Relaxed surfaces of Fe3Al2Si4 (Cmcm)

Miller indices refer to the conventional cell with roughly a = 3.7 Å, b = 12.4 Å, c = 10.1 Å. A slab's termination, or an adsorbate's site, needn't be the most stable one. Unless it was free, the lattice is the bulk crystal's, which may come from another functional.

A (010) slab (16 Al, 24 Fe and 32 Si atoms), relaxed in r2SCAN with the first 22 atoms held:
72
Lattice="7.2512 0 0 0 9.9774 0 0 0 26.2609" pbc="T T F"
Al 0 1.094 11.875
Al 3.626 1.094 11.875
Al 0 3.894 11.875
Al 3.626 3.894 11.875
Si 1.813 7.483 12.013
Si 5.438 7.483 12.013
Si 1.813 2.494 13.13
Si 5.438 2.494 13.13
Al 0 6.083 13.269
Al 3.626 6.083 13.269
Al 0 8.883 13.269
Al 3.626 8.883 13.269
Fe 0 1.255 14.39
Fe 3.626 1.255 14.39
Fe 0 3.733 14.39
Fe 3.626 3.733 14.39
Fe 1.813 7.483 14.354
Fe 5.438 7.483 14.354
Si 1.813 5.122 14.764
Si 5.438 5.122 14.764
Si 1.813 9.844 14.764
Si 5.438 9.844 14.764
Si 0 2.494 7.153
Al 1.814 6.109 7.271
Al 5.437 6.109 7.271
Al 1.814 8.857 7.271
Al 5.437 8.857 7.271
Fe 1.671 1.234 8.34
Fe 5.58 1.234 8.34
Fe 1.671 3.754 8.34
Fe 5.58 3.754 8.34
Fe 0 7.483 8.313
Fe 3.626 7.483 8.294
Si 3.626 5.054 8.606
Si 3.626 9.912 8.606
Si 0 5.214 8.696
Si 0 9.752 8.696
Si 3.626 2.494 8.846
Si 0 2.494 9.573
Si 1.819 7.483 9.662
Si 5.433 7.483 9.662
Si 1.821 0.164 10.349
Si 5.43 0.164 10.349
Si 1.821 4.825 10.349
Si 5.43 4.825 10.349
Fe 3.626 6.236 10.714
Fe 3.626 8.73 10.714
Fe 1.923 2.494 10.778
Fe 5.328 2.494 10.778
Fe 0 6.252 10.77
Fe 0 8.714 10.77
Si 1.847 2.494 15.496
Si 5.405 2.494 15.496
Si 0 7.483 15.684
Si 3.626 7.483 15.683
Si 0 0.157 16.476
Si 0 4.832 16.476
Si 3.626 0.17 16.566
Si 3.626 4.818 16.566
Fe 0 2.494 16.668
Fe 1.81 6.257 16.792
Fe 5.441 6.257 16.792
Fe 1.81 8.709 16.792
Fe 5.441 8.709 16.792
Fe 3.626 2.494 16.864
Al 1.752 1.126 18.017
Al 5.499 1.126 18.017
Al 1.752 3.862 18.017
Al 5.499 3.862 18.017
Si 0 7.483 18.018
Si 3.626 7.483 18.017
Si 0 2.494 19.284

A (010) slab (8 Al, 12 Fe and 16 Si atoms), relaxed in r2SCAN:
36
Lattice="3.6256 0 0 0 9.9774 0 0 0 25.1434" pbc="T T F"
Si 0 2.494 7.124
Al 1.813 6.109 7.283
Al 1.813 8.857 7.283
Fe 1.813 1.268 8.338
Fe 1.813 3.721 8.338
Fe 0 7.483 8.282
Si 0 5.108 8.63
Si 0 9.858 8.63
Si 0 2.494 9.472
Si 1.813 7.483 9.667
Si 1.813 0.152 10.347
Si 1.813 4.836 10.347
Fe 0 6.24 10.731
Fe 0 8.727 10.731
Fe 1.813 2.494 10.817
Al 0 1.085 11.877
Al 0 3.904 11.877
Si 1.813 7.483 12.017
Si 1.813 2.494 13.127
Al 0 6.074 13.266
Al 0 8.892 13.266
Fe 1.813 7.483 14.327
Fe 0 1.251 14.413
Fe 0 3.738 14.413
Si 1.813 5.141 14.796
Si 1.813 9.825 14.796
Si 1.813 2.494 15.477
Si 0 7.483 15.671
Si 0 0.119 16.514
Si 0 4.869 16.514
Fe 1.813 6.257 16.805
Fe 1.813 8.71 16.805
Fe 0 2.494 16.862
Al 1.813 1.12 17.861
Al 1.813 3.869 17.861
Si 0 7.483 18.02

A (113) slab (20 Al, 30 Fe and 40 Si atoms), relaxed in r2SCAN:
90
Lattice="6.3258 0 0 3.117 14.427 0 0 0 25.6566" pbc="T T F"
Al 5.049 4.78 7.188
Al 4.12 0.354 7.426
Fe 3.552 2.795 7.374
Si 2.165 6.274 7.42
Si 5.715 2.342 7.561
Si 5.12 13.24 7.61
Si 1.622 1.782 7.723
Fe 1.094 4.148 7.664
Si 3.515 9.113 8.068
Fe 5.021 10.884 8.095
Fe 0.143 0.045 8.241
Si 2.998 12.179 8.158
Al 7.447 10.544 8.352
Si 5.76 8.605 8.516
Fe 4.027 6.769 8.642
Si 3.137 4.554 8.715
Al 6.427 6.176 8.833
Fe 8.029 8.162 8.967
Fe 2.549 0.511 9.46
Al 4.135 2.433 9.603
Al 6.168 12.404 9.775
Fe 6.523 1.884 9.913
Si 1.045 4.014 9.864
Si 7.888 14.379 9.914
Si 4.142 10.892 10.1
Si 2.496 6.666 10.437
Fe 4.051 8.563 10.391
Si 3.864 13.945 10.389
Fe 8.564 12.093 10.516
Si 8.373 9.768 10.688
Si 4.773 6.188 10.878
Fe 3.019 4.357 11.047
Al 6.462 8.151 10.968
Si 2.144 2.197 11.097
Al 5.411 3.738 11.412
Fe 7.002 5.735 11.404
Fe 4.609 12.427 11.866
Al 6.194 14.412 11.884
Si 6.346 1.517 12.168
Al 5.135 9.961 12.262
Si 6.845 11.918 12.257
Fe 8.594 13.808 12.278
Si 3.165 8.402 12.487
Fe 3.038 6.105 12.782
Si 2.784 11.46 12.772
Si 1.464 4.223 12.884
Fe 7.535 9.578 12.875
Si 7.408 7.281 13.17
Fe 1.98 1.875 13.379
Si 3.728 3.765 13.4
Al 5.439 5.722 13.394
Si 4.228 14.166 13.489
Al 4.38 1.27 13.772
Fe 5.965 3.256 13.791
Al 5.162 11.945 14.244
Fe 3.571 9.948 14.253
Fe 7.555 11.326 14.61
Si 8.43 13.485 14.56
Al 4.112 7.532 14.688
Si 5.801 9.494 14.779
Si 2.201 5.915 14.968
Fe 2.01 3.59 15.141
Si 8.078 9.017 15.22
Si 0.384 1.738 15.268
Fe 6.523 7.12 15.265
Si 6.432 4.791 15.557
Si 2.686 1.304 15.743
Fe 4.051 13.799 15.744
Si 3.202 11.668 15.792
Al 4.405 3.279 15.881
Al 6.438 13.25 16.054
Fe 4.908 0.745 16.196
Fe 2.544 7.521 16.689
Al 4.147 9.507 16.824
Si 7.437 11.129 16.941
Fe 6.547 8.914 17.015
Si 4.814 7.078 17.141
Al 3.126 5.139 17.305
Fe 0.988 1.21 17.416
Si 1.25 3.504 17.498
Fe 5.553 4.798 17.561
Si 7.059 6.569 17.589
Si 8.952 13.901 17.934
Si 5.453 2.443 18.046
Fe 3.154 11.535 17.992
Si 4.858 13.341 18.096
Al 3.336 0.902 18.231
Si 2.083 9.409 18.237
Fe 7.021 12.888 18.283
Al 5.524 10.902 18.468

A (150) slab (24 Al, 36 Fe and 48 Si atoms), relaxed in r2SCAN:
108
Lattice="9.9774 0 0 0 10.9034 0 0 0 25.2828" pbc="T T F"
Si 2.494 3.932 7.045
Al 1.119 1.351 7.122
Al 3.87 1.351 7.122
Si 2.494 7.882 7.09
Fe 2.494 10.154 7.214
Si 0.228 9.907 7.324
Si 4.761 9.907 7.324
Fe 1.226 5.95 7.411
Fe 3.763 5.95 7.411
Si 5.337 7.551 7.562
Si 9.629 7.551 7.562
Si 7.483 9.576 7.797
Al 6.095 5.148 7.924
Al 8.871 5.148 7.924
Si 7.483 2.836 7.954
Fe 6.239 0.649 8.147
Fe 8.728 0.649 8.147
Fe 7.483 7.281 8.282
Fe 2.494 2.119 9.12
Al 1.046 4.264 9.136
Al 3.943 4.264 9.136
Fe 1.25 8.608 9.122
Fe 3.739 8.608 9.122
Si 2.494 6.475 9.202
Si 2.494 10.725 9.275
Si 0.178 1.886 9.407
Si 4.811 1.886 9.407
Si 5.149 10.342 9.749
Si 9.818 10.342 9.749
Si 7.483 1.456 9.983
Si 7.483 5.797 10.031
Al 6.021 7.964 10.024
Al 8.945 7.964 10.024
Fe 6.257 3.556 10.131
Fe 8.709 3.556 10.131
Fe 7.483 10.023 10.117
Fe 1.254 0.691 11.141
Fe 3.735 0.691 11.141
Fe 2.494 5.078 11.147
Si 2.494 2.807 11.24
Al 1.085 7.17 11.218
Al 3.904 7.17 11.218
Si 2.494 9.346 11.176
Si 0.161 4.823 11.444
Si 4.828 4.823 11.444
Si 5.143 2.39 11.806
Si 9.823 2.39 11.806
Al 6.077 0.024 12.038
Al 8.89 0.024 12.038
Si 7.483 4.432 11.993
Fe 6.242 6.53 12.137
Fe 8.724 6.53 12.137
Si 7.483 8.726 12.068
Fe 7.483 2.147 12.155
Fe 1.253 3.664 13.146
Fe 3.735 3.664 13.146
Fe 2.494 8.047 13.128
Si 2.494 1.468 13.214
Al 1.088 10.17 13.245
Al 3.901 10.17 13.245
Si 2.494 5.762 13.29
Si 0.155 7.804 13.477
Si 4.834 7.804 13.477
Si 5.149 5.371 13.839
Si 9.817 5.371 13.839
Si 7.483 7.387 14.043
Si 7.483 0.848 14.107
Al 6.073 3.024 14.065
Al 8.893 3.024 14.065
Fe 7.483 5.116 14.136
Fe 6.243 9.503 14.142
Fe 8.723 9.503 14.142
Fe 2.494 0.171 15.165
Fe 1.269 6.638 15.152
Fe 3.72 6.638 15.152
Al 1.032 2.23 15.259
Al 3.957 2.23 15.259
Si 2.494 4.397 15.252
Si 2.494 8.738 15.3
Si 0.16 10.756 15.534
Si 4.829 10.756 15.534
Si 5.167 8.308 15.875
Si 9.799 8.308 15.875
Si 7.483 10.372 16.008
Si 7.483 3.719 16.081
Al 6.035 5.93 16.147
Al 8.931 5.93 16.147
Fe 6.238 1.587 16.161
Fe 8.728 1.587 16.161
Fe 7.483 8.076 16.163
Fe 2.494 2.913 17.001
Fe 1.25 9.545 17.136
Fe 3.739 9.545 17.136
Si 2.494 7.358 17.329
Al 1.107 5.047 17.359
Al 3.882 5.047 17.359
Si 2.494 0.619 17.486
Si 0.348 2.643 17.721
Si 4.641 2.643 17.721
Fe 6.215 4.244 17.872
Fe 8.751 4.244 17.872
Si 5.216 0.288 17.959
Si 9.75 0.288 17.959
Fe 7.483 0.041 18.069
Si 7.483 2.312 18.192
Si 7.483 6.263 18.238
Al 6.108 8.843 18.16
Al 8.859 8.843 18.16

A (110) slab (12 Al, 18 Fe and 24 Si atoms), relaxed in r2SCAN:
54
Lattice="6.3258 0 0 0 9.9774 0 0 0 24.8808" pbc="T T F"
Si 4.626 2.494 7.375
Fe 0.607 2.494 7.809
Si 1.142 0.17 7.903
Si 1.142 4.819 7.903
Si 1.508 7.483 8.091
Fe 2.998 1.288 8.568
Fe 2.998 3.701 8.568
Al 3.98 6.042 8.67
Al 3.98 8.924 8.67
Al 5.428 1.027 9.174
Al 5.428 3.962 9.174
Fe 0.111 6.23 9.532
Fe 0.111 8.736 9.532
Si 1.361 2.494 9.904
Si 2.116 5.156 10.103
Si 2.116 9.81 10.103
Fe 2.48 7.483 10.248
Si 3.697 2.494 10.539
Si 4.723 7.483 10.732
Fe 5.933 2.494 11.323
Si 0.008 0.168 11.353
Si 0.008 4.82 11.353
Si 0.617 7.483 11.502
Fe 1.982 1.266 11.932
Fe 1.982 3.723 11.932
Al 3.091 6.079 12.235
Al 3.091 8.887 12.235
Al 4.366 1.091 12.646
Al 4.366 3.898 12.646
Fe 5.475 6.255 12.949
Fe 5.475 8.712 12.949
Si 0.514 2.494 13.379
Si 1.122 5.157 13.528
Si 1.122 9.809 13.528
Fe 1.524 7.483 13.558
Si 2.733 2.494 14.149
Si 3.759 7.483 14.342
Fe 4.977 2.494 14.633
Si 5.341 0.167 14.778
Si 5.341 4.821 14.778
Si 6.096 7.483 14.977
Fe 1.019 1.242 15.349
Fe 1.019 3.747 15.349
Al 2.028 6.016 15.706
Al 2.028 8.95 15.706
Al 3.477 1.053 16.211
Al 3.477 3.935 16.211
Fe 4.459 6.277 16.312
Fe 4.459 8.689 16.312
Si 5.948 2.494 16.79
Si 6.315 5.159 16.978
Si 6.315 9.807 16.978
Fe 0.523 7.483 17.072
Si 2.831 7.483 17.505

A (011) slab (12 Al, 18 Fe and 24 Si atoms), relaxed in r2SCAN:
54
Lattice="3.6256 0 0 0 15.6992 0 0 0 25.8262" pbc="T T F"
Si 0 13.136 7.194
Fe 1.813 11.624 7.429
Al 0 0.203 7.55
Fe 1.813 14.23 8.002
Si 1.813 3.296 8.324
Al 1.813 9.143 8.353
Si 0 10.913 8.616
Fe 1.813 5.64 8.91
Si 0 7.104 8.852
Si 1.813 0.389 9.342
Fe 0 2.099 9.263
Si 1.813 12.438 9.5
Si 0 4.395 9.551
Al 0 14.2 9.758
Fe 0 9.136 10.204
Al 1.813 7.452 10.588
Fe 0 11.822 10.817
Si 1.813 2.187 10.878
Si 1.813 10.194 11.048
Fe 0 0.547 11.186
Al 1.813 4.959 11.302
Fe 0 3.229 11.755
Si 0 7.972 12.274
Al 0 13.856 12.314
Si 1.813 15.639 12.494
Si 1.813 11.989 12.629
Fe 0 10.259 12.718
Fe 1.813 6.795 13.108
Si 0 5.065 13.197
Si 0 1.416 13.332
Al 1.813 3.198 13.512
Si 1.813 9.083 13.552
Fe 1.813 13.826 14.071
Al 0 12.095 14.524
Fe 1.813 0.809 14.64
Si 0 6.86 14.778
Si 0 14.868 14.949
Fe 1.813 5.232 15.01
Al 0 9.603 15.238
Fe 1.813 7.919 15.623
Al 1.813 2.855 16.068
Si 0 4.616 16.326
Si 1.813 12.659 16.275
Si 0 0.966 16.484
Fe 1.813 14.956 16.563
Fe 0 11.414 16.916
Si 1.813 9.951 16.974
Si 1.813 6.141 17.21
Al 0 7.911 17.473
Si 0 13.758 17.502
Fe 0 2.824 17.825
Al 1.813 1.153 18.276
Fe 0 5.431 18.397
Si 1.813 3.919 18.632

A (114) slab (24 Al, 36 Fe and 48 Si atoms), relaxed in r2SCAN:
108
Lattice="6.3258 0 0 -2.1698 17.1054 0 0 0 25.2489" pbc="T T F"
Si 3.491 3.343 7.128
Si 3.492 7.821 7.145
Si -1.192 12.001 7.241
Al 0.939 13.59 7.25
Al 4.06 0.924 7.397
Al 0.119 4.781 7.424
Fe 4.083 5.494 7.391
Fe 5.011 9.613 7.364
Si -0.558 7.272 7.498
Fe 0.375 16.011 7.475
Al 1.117 9.214 7.645
Si 3.017 10.883 7.673
Si -1.549 14.944 7.736
Si 2.539 15.545 7.681
Si 1.069 2.425 7.918
Fe 0.083 0.19 7.965
Fe 1.656 6.822 7.969
Fe 3.279 13.148 7.998
Si 2.458 4.988 8.942
Si 2.137 0.502 9.001
Fe 2.96 2.678 9.342
Al -0.174 10.858 9.269
Fe -0.66 13.405 9.275
Si 4.741 4.475 9.42
Fe 4.04 6.943 9.356
Si 4.138 9.277 9.356
Al 5.389 1.95 9.463
Al 0.906 15.332 9.648
Si 1.563 12.805 9.659
Al 0.108 6.451 9.847
Si 2.033 8.094 9.812
Fe 0.653 3.993 9.88
Fe 2.229 10.424 9.935
Fe 3.32 14.689 9.91
Si 3.867 12.272 10.056
Si -2.123 16.808 10.107
Si 1.424 2.282 11.108
Si -1.054 14.856 11.124
Fe 3.016 4.189 11.285
Fe 4.596 10.563 11.329
Fe -0.175 17.019 11.326
Si 3.146 6.495 11.383
Al 5.125 8.069 11.369
Si 3.719 1.746 11.488
Al -0.141 12.546 11.605
Al 2.22 16.339 11.607
Si 0.499 10.016 11.656
Al 5.412 3.682 11.824
Fe 5.957 1.196 11.911
Si 1.048 5.288 11.863
Fe 1.202 7.616 11.945
Fe 2.261 11.893 11.909
Si 2.756 9.503 12.102
Si 3.142 14.028 12.091
Si -1.717 16.598 13.147
Si 4.223 12.072 13.158
Fe 2.007 1.379 13.304
Fe 3.577 7.799 13.338
Fe -1.222 14.207 13.34
Si 2.161 3.707 13.386
Al 4.123 5.313 13.425
Al -1.181 9.761 13.641
Al 1.18 13.555 13.644
Si 0.54 16.084 13.593
Si -0.511 7.249 13.761
Al 4.41 0.926 13.88
Si 0.063 2.5 13.866
Fe 1.214 9.081 13.922
Fe 2.768 15.537 13.92
Fe 0.193 4.806 13.964
Si 1.784 6.713 14.14
Si 2.093 11.245 14.125
Si 3.162 9.292 15.142
Si 3.498 13.829 15.192
Fe 4.045 11.412 15.339
Fe -1.19 15.676 15.314
Si 1.176 0.901 15.436
Al 3.101 2.544 15.402
Fe 2.556 5.002 15.369
Al 0.133 10.769 15.601
Si -0.524 13.295 15.59
Si 4.793 4.52 15.829
Al 4.146 7.045 15.786
Fe 5.495 2.052 15.893
Fe 0.249 6.317 15.907
Si 3.227 16.824 15.893
Fe 1.699 12.695 15.973
Al 1.213 15.242 15.979
Si 1.072 8.493 16.248
Si 0.751 4.007 16.307
Fe 1.553 2.173 17.28
Si 2.14 6.57 17.331
Fe 3.126 8.805 17.284
Fe 4.086 12.952 17.251
Si 2.588 11.156 17.513
Si 4.826 10.555 17.567
Si 4.348 15.218 17.576
Al -0.078 16.886 17.604
Si 3.766 1.723 17.751
Al 3.09 4.214 17.825
Fe 0.664 10.089 17.774
Fe 5.452 3.501 17.858
Al -0.851 8.071 17.852
Fe 2.354 16.488 17.885
Al 0.1 12.511 17.999
Si 2.231 14.099 18.008
Si 6.043 1.173 18.103
Si -0.283 5.652 18.121

A (112) slab (16 Al, 24 Fe and 32 Si atoms), relaxed in r2SCAN:
72
Lattice="6.3258 0 0 2.078 12.1578 0 0 0 24.9821" pbc="T T F"
Si 2.281 3.384 7.234
Fe 3.991 1.986 7.336
Al 6.044 8.315 7.484
Si 3.2 9.757 7.501
Si 2.438 0.382 7.593
Al 6.391 1.883 7.68
Fe 4.59 6.415 8.057
Fe 2.133 7.753 8.119
Si 6.801 12.113 8.11
Al 5.073 4.042 8.366
Si 6.738 6.047 8.367
Fe 5.07 10.436 8.604
Si 2.666 5.556 8.703
Fe 2.732 11.827 8.705
Al 7.47 9.865 8.932
Si 4.179 8.328 9.125
Si 3.172 2.538 9.293
Fe 1.222 3.793 9.295
Fe 3.022 0.353 9.977
Si 1.031 1.589 10.044
Si 2.069 7.957 10.331
Al 5.16 6.377 10.36
Si 3.548 10.661 10.409
Al 5.418 0.076 10.614
Fe 3.583 4.461 10.568
Fe 1.228 5.853 10.771
Si 5.813 10.271 10.901
Si 5.829 3.957 11
Fe 4.041 8.514 11.442
Fe 1.707 9.937 11.515
Al 4.103 2.099 11.56
Si 1.779 3.68 11.695
Si 3.177 6.435 11.895
Al 6.424 7.985 11.956
Si 2.132 0.598 12.057
Fe 6.502 1.847 12.19
Fe 4.071 10.56 12.792
Si 2.116 11.808 12.925
Al 4.15 4.421 13.026
Si 1.07 5.972 13.087
Si 2.469 8.727 13.287
Al 6.471 10.308 13.422
Fe 2.54 2.469 13.467
Fe 6.532 3.892 13.54
Si 4.744 8.45 13.982
Si 4.76 2.136 14.081
Fe 3.02 6.554 14.211
Al 3.077 0.173 14.368
Fe 6.991 7.945 14.414
Si 0.699 1.745 14.573
Al 5.414 6.029 14.622
Si 2.179 4.45 14.651
Si 3.216 10.817 14.938
Fe 7.551 12.053 15.005
Fe 3.026 8.613 15.687
Si 7.401 9.869 15.689
Si 6.395 4.079 15.857
Al 3.104 2.541 16.05
Fe 1.516 0.579 16.277
Si 1.581 6.85 16.279
Fe 5.504 1.971 16.378
Si 3.836 6.359 16.615
Al 5.5 8.365 16.616
Si 3.772 0.293 16.872
Fe 2.115 4.653 16.863
Fe 5.984 5.992 16.925
Al 4.183 10.524 17.302
Si 8.136 12.025 17.389
Si 1.047 2.65 17.481
Al 4.529 4.092 17.498
Fe 6.582 10.421 17.646
Si 1.967 9.022 17.748

A (023) slab (16 Al, 24 Fe and 32 Si atoms), relaxed in r2SCAN:
72
Lattice="3.6256 0 0 1.8128 20.7391 0 0 0 25.4765" pbc="T T F"
Al 3.626 0.609 7.023
Si 3.626 19.661 7.516
Al 1.813 6.962 7.565
Si 1.813 13.99 7.608
Si 1.813 4.18 7.661
Si 3.626 10.13 7.803
Fe 3.626 12.535 7.873
Fe 3.626 2.781 8.193
Fe 3.626 5.423 8.339
Fe 1.813 16.232 8.534
Fe 1.813 19.069 8.639
Si 1.813 11.481 8.755
Fe 1.813 9.16 8.887
Si 3.626 17.517 8.879
Al 3.626 14.749 9.119
Si 3.626 7.507 9.287
Al 3.626 0.601 9.65
Si 1.813 2.376 9.564
Al 1.813 5.741 10.054
Si 3.626 3.977 10.155
Al 3.626 12.414 10.336
Si 3.626 19.519 10.299
Si 3.626 9.562 10.472
Si 1.813 15.561 10.698
Fe 1.813 17.892 10.758
Fe 1.813 8.019 11.073
Fe 1.813 10.766 11.115
Fe 1.813 0.872 11.431
Fe 1.813 3.618 11.563
Fe 3.626 14.545 11.764
Si 3.626 16.884 11.772
Si 3.626 2.061 12.104
Al 1.813 19.991 12.128
Si 1.813 12.843 12.179
Si 3.626 7.676 12.471
Al 1.813 5.893 12.633
Al 3.626 11.072 12.844
Si 1.813 9.289 13.006
Si 3.626 4.122 13.298
Al 1.813 17.713 13.348
Si 1.813 14.904 13.372
Si 1.813 0.081 13.704
Fe 1.813 2.42 13.713
Fe 3.626 13.347 13.914
Fe 3.626 16.093 14.045
Fe 3.626 6.199 14.361
Fe 3.626 8.946 14.404
Fe 1.813 19.812 14.718
Si 3.626 1.404 14.778
Si 1.813 7.403 15.004
Al 1.813 4.551 15.14
Si 3.626 18.185 15.177
Si 1.813 12.988 15.322
Al 3.626 11.224 15.423
Al 1.813 16.364 15.827
Si 3.626 14.589 15.912
Si 1.813 9.458 16.19
Al 1.813 2.216 16.358
Fe 3.626 7.805 16.589
Si 3.626 20.187 16.597
Si 3.626 5.484 16.722
Fe 1.813 18.635 16.838
Fe 3.626 0.733 16.943
Fe 1.813 11.542 17.138
Fe 1.813 14.184 17.284
Fe 1.813 4.43 17.604
Si 1.813 6.835 17.673
Si 3.626 12.785 17.816
Si 3.626 2.975 17.868
Al 3.626 10.003 17.911
Si 3.626 18.043 17.961
Al 1.813 16.356 18.453

A (043) slab (20 Al, 30 Fe and 40 Si atoms), relaxed in r2SCAN with the first 36 atoms held:
90
Lattice="3.6256 0 0 1.8128 26.9955 0 0 0 26.6854" pbc="T T F"
Si 1.813 0.522 11.55
Si 1.813 17.508 11.477
Si 1.813 10.867 11.596
Fe 1.813 25.855 11.565
Fe 3.626 7.52 11.824
Al 1.813 5.754 11.964
Si 1.813 14.465 12.039
Al 3.626 12.585 12.054
Fe 3.626 16.229 12.136
Fe 1.813 19.718 12.236
Si 3.626 21.482 12.333
Al 1.813 23.362 12.319
Al 1.813 3.197 12.408
Fe 3.626 1.431 12.548
Si 1.813 8.43 12.823
Fe 3.626 10.092 12.807
Si 3.626 25.08 12.777
Si 3.626 18.439 12.896
Si 3.626 6.051 13.717
Fe 3.626 14.398 13.805
Si 1.813 16.06 13.79
Si 1.813 26.406 13.836
Fe 3.626 23.059 14.064
Al 1.813 21.293 14.204
Al 1.813 1.128 14.294
Si 3.626 3.008 14.279
Fe 1.813 4.773 14.376
Fe 3.626 8.261 14.476
Si 1.813 10.025 14.573
Al 3.626 11.905 14.558
Al 1.813 18.736 14.648
Fe 3.626 16.97 14.788
Si 1.813 13.623 15.017
Fe 3.626 25.631 15.047
Si 1.813 6.982 15.136
Si 1.813 23.969 15.062
Fe 3.626 21.867 7.2
Si 1.813 23.387 7.184
Al 1.813 26.082 7.935
Al 3.626 19.316 7.956
Fe 3.626 24.358 8.131
Si 1.813 20.973 8.261
Si 1.813 2.001 9.175
Fe 1.813 10.358 9.426
Si 3.626 11.862 9.406
Si 3.626 22.359 9.365
Fe 1.813 19.004 9.617
Al 3.626 17.177 9.658
Si 3.626 25.995 9.731
Fe 3.626 0.684 9.918
Al 1.813 24.066 9.853
Al 1.813 7.776 10
Al 3.626 14.577 10.03
Fe 1.813 4.22 10.076
Si 3.626 5.685 10.204
Fe 1.813 12.834 10.387
Si 3.626 9.488 10.504
Si 3.626 2.908 10.562
Si 3.626 19.879 10.614
Fe 1.813 21.559 10.576
Fe 1.813 2.95 16.045
Si 3.626 4.607 16.041
Si 3.626 21.592 16.05
Si 3.626 14.991 16.081
Fe 1.813 11.601 16.287
Si 3.626 18.829 16.416
Al 3.626 9.804 16.476
Fe 1.813 20.271 16.535
Al 1.813 16.714 16.564
Fe 3.626 23.814 16.698
Al 1.813 0.436 16.766
Al 3.626 7.246 16.868
Si 1.813 25.496 16.888
Fe 1.813 5.521 17.021
Fe 1.813 14.183 17.243
Si 3.626 2.148 17.261
Si 3.626 12.423 17.354
Si 1.813 22.488 17.449
Si 1.813 3.537 18.35
Si 1.813 10.112 18.301
Fe 3.626 0.156 18.487
Si 1.813 7.346 18.631
Si 3.626 14.328 18.728
Al 3.626 25.423 18.686
Al 3.626 5.256 18.845
Fe 3.626 8.789 18.762
Fe 1.813 12.316 18.86
Si 1.813 1.126 19.437
Fe 3.626 2.665 19.423
Si 3.626 11.017 19.671

A (130) slab (16 Al, 24 Fe and 32 Si atoms), relaxed in r2SCAN:
72
Lattice="8.1428 0 0 0 9.9774 0 0 0 24.6646" pbc="T T F"
Si 5.567 7.483 7.453
Fe 2.555 1.296 7.553
Fe 2.555 3.693 7.553
Si 0.608 2.494 7.696
Al 3.517 6.028 7.801
Al 3.517 8.938 7.801
Si 1.109 5.363 7.95
Si 1.109 9.603 7.95
Si 7.073 0.284 8.374
Si 7.073 4.705 8.374
Fe 6.719 2.494 8.458
Al 4.728 1.104 8.639
Al 4.728 3.885 8.639
Fe 1.691 7.483 8.641
Si 7.573 7.483 8.584
Si 2.67 2.494 9.412
Fe 5.706 6.252 9.562
Fe 5.706 8.714 9.562
Fe 0.667 1.264 9.853
Fe 0.667 3.725 9.853
Si 3.602 7.483 9.966
Al 1.537 5.984 10.457
Al 1.537 8.982 10.457
Si 6.868 2.494 10.565
Fe 4.612 2.494 10.835
Si 7.313 5.149 10.806
Si 7.313 9.817 10.806
Fe 7.692 7.483 10.994
Si 4.899 0.217 11.093
Si 4.899 4.772 11.093
Al 2.581 1.1 11.526
Al 2.581 3.889 11.526
Si 5.471 7.483 11.58
Si 0.475 2.494 12.081
Fe 3.448 6.234 12.145
Fe 3.448 8.733 12.145
Fe 6.452 1.245 12.52
Fe 6.452 3.744 12.52
Si 1.282 7.483 12.584
Si 4.428 2.494 13.085
Al 7.318 6.089 13.139
Al 7.318 8.878 13.139
Si 5.001 5.206 13.572
Si 5.001 9.76 13.572
Fe 2.207 2.494 13.671
Fe 5.288 7.483 13.83
Si 2.587 0.16 13.859
Si 2.587 4.828 13.859
Si 3.032 7.483 14.1
Al 0.22 0.996 14.207
Al 0.22 3.993 14.207
Si 6.297 2.494 14.698
Fe 1.09 6.253 14.811
Fe 1.09 8.713 14.811
Fe 4.193 1.264 15.102
Fe 4.193 3.725 15.102
Si 7.23 7.483 15.252
Fe 0.066 2.494 16.023
Al 5.172 6.093 16.026
Al 5.172 8.873 16.026
Si 2.327 2.494 16.081
Fe 3.181 7.483 16.207
Si 2.827 5.272 16.291
Si 2.827 9.694 16.291
Si 0.648 0.374 16.715
Si 0.648 4.615 16.715
Al 6.383 1.04 16.864
Al 6.383 3.949 16.864
Si 1.148 7.483 16.969
Fe 7.345 6.285 17.111
Fe 7.345 8.681 17.111
Si 4.332 2.494 17.212

A (131) slab (16 Al, 24 Fe and 32 Si atoms), relaxed in r2SCAN:
72
Lattice="8.1428 0 0 2.4215 10.3359 0 0 0 24.4074" pbc="T T F"
Al 8.24 3.357 7.335
Si 2.407 4.775 7.439
Si 4.682 1.641 7.515
Si 3.714 8.861 7.813
Fe 2.866 0.156 7.882
Al 6.092 8.208 7.851
Fe 3.99 6.603 8.013
Si 1.812 6.988 8.099
Si 0.991 1.262 8.191
Fe 2.837 2.698 8.364
Si 9.631 9.515 8.383
Fe 8.282 5.395 8.527
Fe 6.895 1.429 8.712
Si 6.048 5.974 8.938
Al 7.343 10.101 9.066
Fe 8.191 7.786 9.18
Al 3.91 4.768 9.503
Si 7.194 3.591 9.583
Si 1.491 3.995 9.592
Al 4.929 2.486 9.847
Si 2.809 0.983 9.968
Fe 3.155 10.09 10.022
Al 4.029 7.632 10.123
Fe 1.974 6.152 10.374
Fe 0.729 2.145 10.65
Si 7.764 6.055 10.711
Si 9.795 8.495 10.689
Si 6.83 0.802 10.9
Fe 5.816 4.643 11.113
Si 7.333 8.679 11.086
Fe 4.602 0.665 11.507
Al 5.004 9.444 11.695
Fe 5.837 7.04 11.79
Si 3.736 5.757 11.938
Si 7.39 3.234 12.06
Al 1.59 4.252 12.051
Si 4.931 2.875 12.348
Al 2.589 1.857 12.356
Si 0.442 0.352 12.47
Fe 8.906 9.405 12.617
Al 9.739 7.001 12.712
Fe 7.719 5.444 12.901
Fe 6.505 1.465 13.295
Si 7.409 7.766 13.322
Si 5.491 5.307 13.508
Si 4.557 0.054 13.696
Si 4.947 7.95 13.719
Fe 3.449 3.964 13.758
Fe 4.626 10.292 14.033
Al 2.571 8.813 14.284
Si 1.369 5.126 14.439
Fe 3.445 6.355 14.385
Al 7.392 3.623 14.561
Si 2.688 2.114 14.816
Si 5.127 2.518 14.825
Al 8.412 1.341 14.905
Fe 6.552 8.659 15.227
Al 7.4 6.344 15.341
Si 6.273 0.135 15.469
Fe 5.426 4.68 15.695
Fe 4.04 0.714 15.88
Fe 1.341 3.411 16.043
Si 5.111 6.929 16.024
Si 3.188 4.847 16.216
Si 4.788 9.457 16.308
Fe 2.61 9.842 16.395
Fe 9.455 5.953 16.526
Si 2.886 7.584 16.595
Al 8.65 8.237 16.556
Si 7.639 4.468 16.893
Si 1.771 1.334 16.968
Al 4.081 2.752 17.073
